Relaxed structures: amorphous Al0.5Y0.5O1.29N0.14 on 4H-SiC

The learned potential PET-MAD made the insulator by melting and quenching. DFT then relaxed each cell, the stacks only partly.

A periodic stack with two interfaces, and hydrogen caps where the channel is cut (Al22C120H24N8O66Si120Y22), relaxed in r2SCAN:
382
Lattice="9.2284 5.328 0 -9.2284 5.328 0 0 0 46.2405" pbc="T T T"
Si -6.162 5.32 0.029
Si 0.002 5.341 0.049
Si -1.52 2.679 0.114
Si 3.023 5.319 0.078
C 0.02 1.782 0.638
C 3.054 1.782 0.588
C -4.617 4.435 0.599
C 4.61 4.443 0.598
C -3.08 7.116 0.566
C -0.021 7.124 0.604
C 3.046 7.099 0.648
C 6.14 7.098 0.592
C -1.529 9.771 0.622
C 1.524 9.774 0.603
C 1.51 4.426 0.672
C -1.539 4.457 0.668
Si 0.013 1.774 2.515
Si 3.067 1.777 2.5
Si -4.614 4.436 2.5
Si -1.538 4.446 2.533
Si 1.529 4.43 2.535
Si 4.618 4.438 2.503
Si -3.075 7.107 2.487
Si -0.004 7.111 2.505
Si 3.071 7.106 2.517
Si 6.145 7.099 2.503
Si -1.533 9.767 2.505
Si 1.533 9.769 2.498
C -1.538 0.888 3.142
C 1.538 0.888 3.142
C -6.152 3.552 3.142
C -3.076 3.552 3.142
C 0 3.552 3.142
C 3.076 3.552 3.142
C 6.152 3.552 3.142
C -4.614 6.216 3.142
C -1.538 6.216 3.142
C 1.538 6.216 3.142
C 4.614 6.216 3.142
C 0 8.88 3.142
Si -1.538 0.888 5.036
Si 1.538 0.888 5.036
Si -6.152 3.552 5.036
Si -3.076 3.552 5.036
Si 0 3.552 5.036
Si 3.076 3.552 5.036
Si 6.152 3.552 5.036
Si -4.614 6.216 5.036
Si -1.538 6.216 5.036
Si 1.538 6.216 5.036
Si 4.614 6.216 5.036
Si 0 8.88 5.036
C -3.076 1.776 5.666
C 0 1.776 5.666
C 3.076 1.776 5.666
C -7.69 4.44 5.666
C -4.614 4.44 5.666
C -1.538 4.44 5.666
C 1.538 4.44 5.666
C 4.614 4.44 5.666
C 7.69 4.44 5.666
C -3.076 7.104 5.666
C 0 7.104 5.666
C 3.076 7.104 5.666
Si -3.076 1.776 7.554
Si 0 1.776 7.554
Si 3.076 1.776 7.554
Si -7.69 4.44 7.554
Si -4.614 4.44 7.554
Si -1.538 4.44 7.554
Si 1.538 4.44 7.554
Si 4.614 4.44 7.554
Si 7.69 4.44 7.554
Si -3.076 7.104 7.554
Si 0 7.104 7.554
Si 3.076 7.104 7.554
C 0 0 8.178
C -4.614 2.664 8.178
C -1.538 2.664 8.178
C 1.538 2.664 8.178
C 4.614 2.664 8.178
C -6.152 5.328 8.178
C -3.076 5.328 8.178
C 0 5.328 8.178
C 3.076 5.328 8.178
C 6.152 5.328 8.178
C -1.538 7.992 8.178
C 1.538 7.992 8.178
Si 0 0 10.071
Si -4.614 2.664 10.071
Si -1.538 2.664 10.071
Si 1.538 2.664 10.071
Si 4.614 2.664 10.071
Si -6.152 5.328 10.071
Si -3.076 5.328 10.071
Si 0 5.328 10.071
Si 3.076 5.328 10.071
Si 6.152 5.328 10.071
Si -1.538 7.992 10.071
Si 1.538 7.992 10.071
C -3.076 1.776 10.702
C 0 1.776 10.702
C 3.076 1.776 10.702
C -7.69 4.44 10.702
C -4.614 4.44 10.702
C -1.538 4.44 10.702
C 1.538 4.44 10.702
C 4.614 4.44 10.702
C 7.69 4.44 10.702
C -3.076 7.104 10.702
C 0 7.104 10.702
C 3.076 7.104 10.702
H -3.076 1.776 11.772
H 0 1.776 11.772
H 3.076 1.776 11.772
H -7.69 4.44 11.772
H -4.614 4.44 11.772
H -1.538 4.44 11.772
H 1.538 4.44 11.772
H 4.614 4.44 11.772
H 7.69 4.44 11.772
H -3.076 7.104 11.772
H 0 7.104 11.772
H 3.076 7.104 11.772
H -3.076 1.776 15.632
H 0 1.776 15.632
H 3.076 1.776 15.632
H -7.69 4.44 15.632
H -4.614 4.44 15.632
H -1.538 4.44 15.632
H 1.538 4.44 15.632
H 4.614 4.44 15.632
H 7.69 4.44 15.632
H -3.076 7.104 15.632
H 0 7.104 15.632
H 3.076 7.104 15.632
C -3.076 1.776 16.702
C 0 1.776 16.702
C 3.076 1.776 16.702
C -7.69 4.44 16.702
C -4.614 4.44 16.702
C -1.538 4.44 16.702
C 1.538 4.44 16.702
C 4.614 4.44 16.702
C 7.69 4.44 16.702
C -3.076 7.104 16.702
C 0 7.104 16.702
C 3.076 7.104 16.702
Si 0 0 17.333
Si -4.614 2.664 17.333
Si -1.538 2.664 17.333
Si 1.538 2.664 17.333
Si 4.614 2.664 17.333
Si -6.152 5.328 17.333
Si -3.076 5.328 17.333
Si 0 5.328 17.333
Si 3.076 5.328 17.333
Si 6.152 5.328 17.333
Si -1.538 7.992 17.333
Si 1.538 7.992 17.333
C 0 0 19.227
C -4.614 2.664 19.227
C -1.538 2.664 19.227
C 1.538 2.664 19.227
C 4.614 2.664 19.227
C -6.152 5.328 19.227
C -3.076 5.328 19.227
C 0 5.328 19.227
C 3.076 5.328 19.227
C 6.152 5.328 19.227
C -1.538 7.992 19.227
C 1.538 7.992 19.227
Si -3.076 1.776 19.85
Si 0 1.776 19.85
Si 3.076 1.776 19.85
Si -7.69 4.44 19.85
Si -4.614 4.44 19.85
Si -1.538 4.44 19.85
Si 1.538 4.44 19.85
Si 4.614 4.44 19.85
Si 7.69 4.44 19.85
Si -3.076 7.104 19.85
Si 0 7.104 19.85
Si 3.076 7.104 19.85
C -3.076 1.776 21.738
C 0 1.776 21.738
C 3.076 1.776 21.738
C -7.69 4.44 21.738
C -4.614 4.44 21.738
C -1.538 4.44 21.738
C 1.538 4.44 21.738
C 4.614 4.44 21.738
C 7.69 4.44 21.738
C -3.076 7.104 21.738
C 0 7.104 21.738
C 3.076 7.104 21.738
Si -1.538 0.888 22.369
Si 1.538 0.888 22.369
Si -6.152 3.552 22.369
Si -3.076 3.552 22.369
Si 0 3.552 22.369
Si 3.076 3.552 22.369
Si 6.152 3.552 22.369
Si -4.614 6.216 22.369
Si -1.538 6.216 22.369
Si 1.538 6.216 22.369
Si 4.614 6.216 22.369
Si 0 8.88 22.369
C -1.538 0.888 24.262
C 1.538 0.888 24.262
C -6.152 3.552 24.262
C -3.076 3.552 24.262
C 0 3.552 24.262
C 3.076 3.552 24.262
C 6.152 3.552 24.262
C -4.614 6.216 24.262
C -1.538 6.216 24.262
C 1.538 6.216 24.262
C 4.614 6.216 24.262
C 0 8.88 24.262
Si 0 1.768 24.895
Si -7.68 4.441 24.873
Si -4.604 4.444 24.933
Si -1.541 4.437 24.891
Si 1.533 4.433 24.857
Si 4.619 4.437 24.904
Si 7.684 4.45 24.891
Si -6.146 7.103 24.925
Si -3.072 7.103 24.909
Si -0.001 7.108 24.861
Si 3.083 7.098 24.869
Si 6.142 7.099 24.911
C -7.656 4.429 26.737
C 1.517 4.424 26.721
C 0.01 7.119 26.742
C 3.091 7.075 26.741
C 0.004 1.747 26.797
C -1.525 4.427 26.776
C 4.62 4.432 26.803
C 7.68 4.468 26.786
C -3.044 7.107 26.814
C 6.126 7.094 26.817
C -4.577 4.454 26.874
C -6.135 7.111 26.867
Si 0.004 5.341 27.31
Si 3.043 5.287 27.342
Si 1.578 7.972 27.289
Si -1.554 2.64 27.413
Si 1.518 2.675 27.381
Si -1.51 8.031 27.364
Si 4.59 7.986 27.445
Si 0.028 10.61 27.378
Si -6.143 5.312 27.493
Si -2.993 5.339 27.503
Si 6.135 5.329 27.483
Si -4.562 8.007 27.488
O -1.652 2.587 28.995
O 2.841 5.168 28.961
O 0.066 5.413 28.962
O 1.633 7.998 28.968
O -1.32 8.182 29.011
O 0.201 10.415 29.021
O 1.394 2.739 29.063
O 4.313 7.947 29.083
O -4.37 8.016 29.129
N -6.256 5.262 29.239
O 6.032 5.261 29.152
O -2.773 5.465 29.15
Al 0.255 8.658 29.881
Al 1.406 1.028 30.002
Al 1.226 4.425 29.965
Al 2.921 8.84 30.008
Al -1.255 5.806 30.29
Y 4.286 5.986 30.445
Y -4.75 6.395 30.499
Al -1.27 2.543 30.657
Y -2.637 9.022 30.711
O -0.064 1.288 30.999
O -0.19 7.242 30.973
N -0.482 4.188 31.128
O 1.354 9.353 31.167
O 2.54 1.76 31.259
O 2.268 5.127 31.297
O -2.595 6.747 31.37
O 3.477 7.863 31.503
O -2.769 2.082 31.651
O 4.835 4.111 31.839
Y 1.498 6.938 32.298
Y 2.666 3.407 32.738
O 7.473 4.832 32.688
O -4.557 5.52 32.701
Y -8.635 5.608 32.875
Al -2.85 6.015 32.934
Al -0.582 3.868 33.021
Al -2.119 1.241 33.087
Y -4.224 3.303 33.119
O -2.212 4.487 33.37
O 0.825 4.861 33.598
N -0.638 2.114 33.688
O 2.07 1.451 33.958
O 5.623 6.448 34.138
Y 5.957 4.106 34.242
O -2.782 7.096 34.318
O 2.028 7.518 34.288
O 4.055 3.282 34.407
Y -5.229 6.446 34.772
O -4.854 3.929 35.13
O 0.376 10.174 35.166
Y 0.946 5.884 35.565
Y 2.208 9.164 35.699
Y 0.54 1.801 35.761
Al -2.425 6.904 36.083
Y 4.544 6.835 36.208
O -2.508 8.637 36.443
O 2.847 5.636 36.542
O -1.138 5.84 36.493
O 0.657 3.905 36.582
O -6.577 6.382 36.624
O -3.958 6.334 36.723
O 0.925 7.867 36.928
O -2.111 3.019 37.087
Y -0.572 9.441 37.432
O -0.428 0.882 37.518
N 5.845 5.756 37.532
Al -0.879 4.35 37.628
O 3.408 8.418 37.645
Y -3.87 4.334 37.733
Al -5.346 6.824 37.817
Al 5.799 4.006 37.987
Al -1.986 1.512 38.067
O 4.197 3.193 38.199
Y 2.293 4.516 38.303
Al 1.868 7.901 38.452
O -2.175 4.83 38.877
O 0.314 4.162 39.021
O -5.144 5.638 39.063
O -2.071 8.953 39.071
O 2.171 6.453 39.359
O 0.626 8.825 39.413
O -1.844 1.871 39.782
Al -1.002 8.857 40.528
Y -1.088 3.956 40.625
Y -5.07 5.179 41.175
Al 7.245 6.388 41.352
Y 1.499 6.932 41.373
O -0.647 7.399 41.439
N 7.615 4.675 41.838
O -2.898 4.881 41.843
O 5.694 6.959 41.996
O 2.923 8.808 42.087
O 0.139 4.973 42.233
O -5.872 6.759 42.154
O -0.915 2.228 42.258
O 2.611 5.33 42.287
Y -1.466 6.259 43.159
Y 4.478 5.752 43.279
Y -2.973 3.274 43.359
Al 1.438 4.653 43.572
Al -1.459 9.804 43.674
Al -0.1 1.849 43.803
Al -6.142 7.066 43.809
Al 2.936 8.888 43.843
N 1.506 2.733 44.329
N -0.139 0.145 44.457
N 4.426 7.932 44.467
O -1.515 8.145 44.509
O 4.433 2.591 44.562
O -2.923 5.241 44.592
O 6.243 5.172 44.561
O -6.175 5.314 44.559
O 1.571 8.08 44.575
O -1.387 2.719 44.722
O 2.847 5.22 44.709
O 0.097 5.374 44.651
Si -0.01 0.024 46.156
Si 1.517 2.698 46.174
Si 4.595 2.664 46.188
Si -3.064 5.32 46.219
Si 6.172 5.306 46.23
Si -1.542 8.024 46.196
Si 1.518 7.993 46.214
Si 4.567 7.965 46.189

A periodic stack with two interfaces, and hydrogen caps where the channel is cut (Al22C120H24N8O66Si120Y22), relaxed in r2SCAN:
382
Lattice="9.2284 5.328 0 -9.2284 5.328 0 0 0 45.7421" pbc="T T T"
Si 4.618 2.677 0.039
Si -6.144 5.327 0.043
Si 6.158 5.353 0.036
Si 0.016 10.632 0.037
Si -3.086 5.33 0.143
Si -0.026 5.327 0.054
C 1.534 4.424 0.547
C -3.093 1.791 0.592
C 0.005 1.767 0.604
C 3.077 1.786 0.605
C -4.626 4.436 0.645
C 4.616 4.453 0.629
C 0.008 7.111 0.581
C 3.079 7.098 0.565
C -1.535 9.761 0.617
C 1.555 9.754 0.642
C -1.54 4.418 0.662
C -3.072 7.123 0.669
Si -3.081 1.78 2.496
Si 0.003 1.777 2.495
Si 3.071 1.78 2.51
Si -4.622 4.433 2.527
Si -1.536 4.428 2.53
Si 1.538 4.433 2.485
Si 4.613 4.447 2.512
Si -3.073 7.113 2.535
Si 0.002 7.107 2.498
Si 3.078 7.102 2.474
Si -1.537 9.763 2.514
Si 1.544 9.761 2.516
C -1.538 0.888 3.142
C 1.538 0.888 3.142
C -6.152 3.552 3.142
C -3.076 3.552 3.142
C 0 3.552 3.142
C 3.076 3.552 3.142
C 6.152 3.552 3.142
C -4.614 6.216 3.142
C -1.538 6.216 3.142
C 1.538 6.216 3.142
C 4.614 6.216 3.142
C 0 8.88 3.142
Si -1.538 0.888 5.036
Si 1.538 0.888 5.036
Si -6.152 3.552 5.036
Si -3.076 3.552 5.036
Si 0 3.552 5.036
Si 3.076 3.552 5.036
Si 6.152 3.552 5.036
Si -4.614 6.216 5.036
Si -1.538 6.216 5.036
Si 1.538 6.216 5.036
Si 4.614 6.216 5.036
Si 0 8.88 5.036
C -3.076 1.776 5.666
C 0 1.776 5.666
C 3.076 1.776 5.666
C -7.69 4.44 5.666
C -4.614 4.44 5.666
C -1.538 4.44 5.666
C 1.538 4.44 5.666
C 4.614 4.44 5.666
C 7.69 4.44 5.666
C -3.076 7.104 5.666
C 0 7.104 5.666
C 3.076 7.104 5.666
Si -3.076 1.776 7.554
Si 0 1.776 7.554
Si 3.076 1.776 7.554
Si -7.69 4.44 7.554
Si -4.614 4.44 7.554
Si -1.538 4.44 7.554
Si 1.538 4.44 7.554
Si 4.614 4.44 7.554
Si 7.69 4.44 7.554
Si -3.076 7.104 7.554
Si 0 7.104 7.554
Si 3.076 7.104 7.554
C 0 0 8.178
C -4.614 2.664 8.178
C -1.538 2.664 8.178
C 1.538 2.664 8.178
C 4.614 2.664 8.178
C -6.152 5.328 8.178
C -3.076 5.328 8.178
C 0 5.328 8.178
C 3.076 5.328 8.178
C 6.152 5.328 8.178
C -1.538 7.992 8.178
C 1.538 7.992 8.178
Si 0 0 10.071
Si -4.614 2.664 10.071
Si -1.538 2.664 10.071
Si 1.538 2.664 10.071
Si 4.614 2.664 10.071
Si -6.152 5.328 10.071
Si -3.076 5.328 10.071
Si 0 5.328 10.071
Si 3.076 5.328 10.071
Si 6.152 5.328 10.071
Si -1.538 7.992 10.071
Si 1.538 7.992 10.071
C -3.076 1.776 10.702
C 0 1.776 10.702
C 3.076 1.776 10.702
C -7.69 4.44 10.702
C -4.614 4.44 10.702
C -1.538 4.44 10.702
C 1.538 4.44 10.702
C 4.614 4.44 10.702
C 7.69 4.44 10.702
C -3.076 7.104 10.702
C 0 7.104 10.702
C 3.076 7.104 10.702
H -3.076 1.776 11.772
H 0 1.776 11.772
H 3.076 1.776 11.772
H -7.69 4.44 11.772
H -4.614 4.44 11.772
H -1.538 4.44 11.772
H 1.538 4.44 11.772
H 4.614 4.44 11.772
H 7.69 4.44 11.772
H -3.076 7.104 11.772
H 0 7.104 11.772
H 3.076 7.104 11.772
H -3.076 1.776 15.632
H 0 1.776 15.632
H 3.076 1.776 15.632
H -7.69 4.44 15.632
H -4.614 4.44 15.632
H -1.538 4.44 15.632
H 1.538 4.44 15.632
H 4.614 4.44 15.632
H 7.69 4.44 15.632
H -3.076 7.104 15.632
H 0 7.104 15.632
H 3.076 7.104 15.632
C -3.076 1.776 16.702
C 0 1.776 16.702
C 3.076 1.776 16.702
C -7.69 4.44 16.702
C -4.614 4.44 16.702
C -1.538 4.44 16.702
C 1.538 4.44 16.702
C 4.614 4.44 16.702
C 7.69 4.44 16.702
C -3.076 7.104 16.702
C 0 7.104 16.702
C 3.076 7.104 16.702
Si 0 0 17.333
Si -4.614 2.664 17.333
Si -1.538 2.664 17.333
Si 1.538 2.664 17.333
Si 4.614 2.664 17.333
Si -6.152 5.328 17.333
Si -3.076 5.328 17.333
Si 0 5.328 17.333
Si 3.076 5.328 17.333
Si 6.152 5.328 17.333
Si -1.538 7.992 17.333
Si 1.538 7.992 17.333
C 0 0 19.227
C -4.614 2.664 19.227
C -1.538 2.664 19.227
C 1.538 2.664 19.227
C 4.614 2.664 19.227
C -6.152 5.328 19.227
C -3.076 5.328 19.227
C 0 5.328 19.227
C 3.076 5.328 19.227
C 6.152 5.328 19.227
C -1.538 7.992 19.227
C 1.538 7.992 19.227
Si -3.076 1.776 19.85
Si 0 1.776 19.85
Si 3.076 1.776 19.85
Si -7.69 4.44 19.85
Si -4.614 4.44 19.85
Si -1.538 4.44 19.85
Si 1.538 4.44 19.85
Si 4.614 4.44 19.85
Si 7.69 4.44 19.85
Si -3.076 7.104 19.85
Si 0 7.104 19.85
Si 3.076 7.104 19.85
C -3.076 1.776 21.738
C 0 1.776 21.738
C 3.076 1.776 21.738
C -7.69 4.44 21.738
C -4.614 4.44 21.738
C -1.538 4.44 21.738
C 1.538 4.44 21.738
C 4.614 4.44 21.738
C 7.69 4.44 21.738
C -3.076 7.104 21.738
C 0 7.104 21.738
C 3.076 7.104 21.738
Si -1.538 0.888 22.369
Si 1.538 0.888 22.369
Si -6.152 3.552 22.369
Si -3.076 3.552 22.369
Si 0 3.552 22.369
Si 3.076 3.552 22.369
Si 6.152 3.552 22.369
Si -4.614 6.216 22.369
Si -1.538 6.216 22.369
Si 1.538 6.216 22.369
Si 4.614 6.216 22.369
Si 0 8.88 22.369
C -1.538 0.888 24.262
C 1.538 0.888 24.262
C -6.152 3.552 24.262
C -3.076 3.552 24.262
C 0 3.552 24.262
C 3.076 3.552 24.262
C 6.152 3.552 24.262
C -4.614 6.216 24.262
C -1.538 6.216 24.262
C 1.538 6.216 24.262
C 4.614 6.216 24.262
C 0 8.88 24.262
Si -3.083 1.782 24.916
Si -0.007 1.766 24.904
Si 3.079 1.782 24.865
Si -4.609 4.438 24.872
Si -1.537 4.435 24.899
Si 1.54 4.441 24.867
Si 4.615 4.431 24.915
Si -3.068 7.11 24.912
Si -0.002 7.107 24.903
Si 3.074 7.097 24.895
Si -1.537 9.764 24.916
Si 1.532 9.769 24.882
C 3.074 1.792 26.738
C -4.608 4.449 26.744
C 1.542 4.432 26.729
C -3.11 1.799 26.836
C -0.015 1.751 26.811
C -7.693 4.443 26.767
C -1.528 4.428 26.807
C 4.618 4.417 26.837
C 7.69 4.44 26.812
C -3.056 7.108 26.812
C 0.004 7.109 26.807
C 3.066 7.083 26.793
Si 1.531 2.655 27.327
Si -6.15 5.356 27.289
Si -3.064 5.323 27.384
Si 0.025 5.322 27.354
Si 3.067 5.3 27.434
Si 6.157 5.336 27.423
Si -4.616 7.945 27.437
Si 1.548 7.994 27.384
Si 4.548 8.028 27.423
Si -1.545 2.652 27.478
Si -1.517 8.007 27.541
Si -0.005 10.629 27.467
O -6.042 5.405 28.93
O 1.508 2.747 28.97
O -3.084 5.343 29.042
O 0.149 5.251 29.02
O 1.609 8.172 29.044
O -1.56 2.583 29.115
O -4.916 2.85 29.076
O 2.927 5.179 29.061
O 6.145 5.383 29.058
O -4.622 7.72 29.096
O 0.043 10.532 29.135
N -1.372 8.041 29.266
Al 1.555 4.355 29.744
Al -6.277 3.911 29.941
Al -4.495 6.032 29.956
Al 0.203 8.807 30.096
Y 5.82 7.127 30.417
Y 0.125 1.763 30.517
Y 5.811 3.765 30.525
Y -1.334 6.101 30.462
O -5.133 4.755 31.062
O 1.569 9.507 31.103
O -3.335 6.795 31.209
O 0.966 3.851 31.292
O 4.788 5.504 31.393
O -0.268 7.644 31.641
O -1.68 1.644 31.684
O 6.918 4.222 32.468
O 0.88 1.307 32.662
Y -6.566 5.335 32.787
Al -3.805 6.518 32.935
O -5.423 7.138 32.896
Al -1.287 8.241 33.011
Y -1.065 0.622 33.487
O -3.805 4.846 33.48
Y 4.781 5.447 33.55
Y 1.007 3.411 33.556
O -0.021 5.349 33.566
Y 1.583 6.846 33.616
O 3.786 7.59 33.565
O -2.321 7.043 33.775
O -0.09 9.073 34
O 2.644 4.883 34.173
Al -4.735 3.668 34.444
O 6.365 6.385 34.576
O -0.989 2.905 34.721
Y -1.724 5.091 34.903
N -6.251 4.601 35.198
O 4.928 4.176 35.469
O 2.396 2.493 35.566
Al 3.224 4.017 35.648
Al -2.421 2.303 35.711
O 1.394 7.152 35.666
N -3.609 3.679 35.94
Y 0.588 9.078 36.049
Al -6.822 6.145 36.09
O 0.605 0.618 36.222
O -0.52 5.2 36.832
Al -5.102 4.296 36.92
O -2.026 1.354 37.145
O 2.893 4.633 37.282
O -1.309 9.059 37.316
Y 5.901 4.556 37.399
Al -0.351 1.181 37.583
Y 1.438 6.237 37.574
N -6.031 5.788 37.761
O -5.29 3.149 38.284
Al -0.65 4.27 38.294
O 0.144 2.675 38.375
O 1.068 8.349 38.417
Y 2.901 2.682 38.52
O 5.029 2.956 38.676
Al -0.505 9.047 38.881
O 0.059 0.107 38.998
O -2.133 4.218 39.245
O 0.432 5.279 39.325
O 5.961 5.656 39.351
Y -6.657 4.406 39.517
Y -3.733 2.449 39.724
Y -3.205 7.241 40.343
O -1.361 8.579 40.309
O 2.047 2.46 40.464
Y 0.107 1.585 40.63
Al -1.563 4.304 40.945
Al 1.123 5.487 40.923
Al 6.249 5.105 40.964
O -5.271 3.476 41.064
O -1.918 2.601 41.23
O 2.799 5.133 41.212
O -4.99 6.633 41.463
O 1.073 7.133 41.526
O 0.113 4.137 41.69
O 5.579 3.673 41.775
O -7.873 5.306 41.751
N -2.32 5.675 41.756
O 5.347 6.453 41.817
O 7.757 5.477 41.873
Y 3.248 3.236 42.216
Y 0.014 8.857 42.407
Y -4.499 4.889 42.613
Y 3.193 6.956 42.582
Al -2.382 1.493 42.79
Al -0.036 3.563 43.389
Al -7.686 6.01 43.373
Al -1.717 6.135 43.38
Al 6.109 3.627 43.46
N 1.486 2.535 43.835
N -1.627 7.938 43.924
N -1.511 2.634 43.951
O -4.658 2.821 44.024
O 3.113 5.259 44.023
O 1.564 8.039 44.015
O 4.701 2.793 44.132
O -0.237 5.252 44.104
O 6.24 5.297 44.11
O -6.186 5.416 44.116
O 0.167 10.548 44.142
O -3.067 5.415 44.263
Si 1.542 2.632 45.643
Si 3.087 5.32 45.648
Si 1.559 8 45.646
Si -1.554 2.637 45.668
Si -4.627 2.687 45.655
Si -1.534 7.988 45.706
